Relaxed point defects in Ca3Al22N24 (P-3m1)

Each is one defect in a periodic cell, named by the atoms that it adds and removes. Nearby atoms may have rearranged, and its site needn't be the most stable one. Unless it was free, the lattice is the bulk crystal's, which may come from another functional.

One N vacancy (Al66Ca9N71, net moment 0.3 μB), relaxed in r2SCAN:
146
Lattice="-9.4439 -5.4524 0 18.8877 0 0 9.4439 5.4524 15.8653" pbc="T T T"
Ca -6.296 -5.433 0.001
Ca 11.036 -2.735 0.014
Ca 14.148 -2.735 0.014
Ca 9.442 -0.007 0.006
Ca 15.742 -0.007 0.006
N 0.001 -3.637 1.719
N 6.294 -3.637 1.719
N -3.145 -3.603 1.771
N 3.148 -3.591 1.767
N 9.441 -3.603 1.771
N 12.592 -3.628 1.815
N -1.608 -0.93 1.764
N 1.606 -0.927 1.769
N 4.69 -0.927 1.769
N 7.904 -0.93 1.764
N 10.995 -0.934 1.825
N 14.188 -0.934 1.825
Al -7.939 -4.586 2.403
Al -4.653 -4.586 2.403
Al -1.628 -4.58 2.393
Al 1.633 -4.565 2.39
Al 4.663 -4.565 2.39
Al 7.924 -4.58 2.393
Al 0 -1.752 2.39
Al 6.296 -1.752 2.39
Al -3.138 -1.827 2.468
Al 3.148 -1.813 2.473
Al 9.434 -1.827 2.468
Al 12.592 -1.757 2.451
N -3.125 -1.825 4.33
N 0.001 -1.795 4.286
N 3.148 -1.817 4.34
N 6.295 -1.795 4.286
N 9.421 -1.825 4.33
N 1.537 0.882 4.294
N 4.759 0.882 4.294
N 7.854 0.895 4.289
N 11.033 0.915 4.285
N 14.151 0.915 4.285
N 17.329 0.895 4.289
N 12.592 -1.794 4.424
Al -6.296 -3.708 4.688
Al -0.007 -3.625 4.727
Al 6.303 -3.625 4.727
Al -3.14 -3.612 4.95
Al 9.436 -3.612 4.95
Al -1.583 -0.922 4.944
Al 7.879 -0.922 4.944
Al 10.916 -0.877 4.897
Al 14.268 -0.877 4.897
Al 3.148 -3.6 4.956
Al 1.595 -0.935 4.954
Al 4.701 -0.935 4.954
Al 12.592 -1.845 6.622
N 3.148 1.797 6.558
N 9.446 1.816 6.579
N 15.738 1.816 6.579
N 1.513 -0.879 6.816
N 4.783 -0.879 6.816
N 7.822 -0.879 6.809
N 11.067 -0.881 6.788
N 14.117 -0.881 6.788
N 17.361 -0.879 6.809
N 6.296 1.749 6.811
N 12.592 1.729 6.817
N 18.887 1.749 6.811
Al -0.007 -1.891 7.148
Al 6.303 -1.891 7.148
Al 1.637 0.945 7.139
Al 4.659 0.945 7.139
Al 7.934 0.943 7.139
Al 17.25 0.943 7.139
Al 10.943 0.94 7.158
Al 14.241 0.94 7.158
Al 7.967 -0.952 8.732
Al 11.058 -1.031 8.704
Al 14.126 -1.031 8.704
Al 17.216 -0.952 8.732
Al 1.638 -0.948 8.739
Al 4.658 -0.948 8.739
Al 6.298 1.879 8.737
Al 12.592 1.878 8.737
Al 18.886 1.879 8.737
N -0.012 -1.748 9.063
N 6.308 -1.748 9.063
N 11.111 0.8 9.061
N 14.073 0.8 9.061
N 4.764 0.887 9.062
N 7.818 0.871 9.06
N 17.365 0.871 9.06
N 20.42 0.887 9.062
N 3.148 -1.832 9.297
N 9.496 -1.826 9.287
N 15.688 -1.826 9.287
Al 4.699 0.926 10.93
Al 7.898 0.92 10.924
Al 10.991 0.912 10.924
Al 14.193 0.912 10.924
Al 17.285 0.92 10.924
Al 20.485 0.926 10.93
Al 9.44 3.607 10.926
Al 15.744 3.607 10.926
Al 22.036 3.646 11.031
Al 6.289 3.631 11.142
Al 18.894 3.631 11.142
Al 12.592 3.628 11.15
N 9.449 1.815 11.528
N 15.734 1.815 11.528
N 22.036 1.837 11.528
N -1.563 -0.902 11.573
N 1.555 -0.896 11.573
N 4.741 -0.896 11.573
N 7.859 -0.902 11.573
N 11.03 -0.89 11.603
N 14.154 -0.89 11.603
N 6.298 1.794 11.577
N 12.592 1.784 11.577
N 18.885 1.794 11.577
Al 3.148 1.818 13.409
Al 9.445 1.817 13.393
Al 15.739 1.817 13.393
Al 12.592 1.749 13.475
Al 6.296 1.75 13.473
Al 18.887 1.75 13.473
Al 7.925 4.576 13.471
Al 10.96 4.578 13.468
Al 14.224 4.578 13.468
Al 17.258 4.576 13.471
Al 20.513 4.581 13.497
Al 23.558 4.581 13.497
N 1.602 0.926 14.088
N 4.693 0.926 14.088
N 7.906 0.927 14.097
N 10.983 0.931 14.111
N 14.201 0.931 14.111
N 17.278 0.927 14.097
N 6.295 3.635 14.146
N 9.443 3.596 14.094
N 12.592 3.635 14.134
N 15.741 3.596 14.094
N 18.888 3.635 14.146
N 22.036 3.606 14.093
Ca 7.862 2.724 15.861
Ca 11.02 2.739 15.862
Ca 14.164 2.739 15.862
Ca 17.322 2.724 15.861
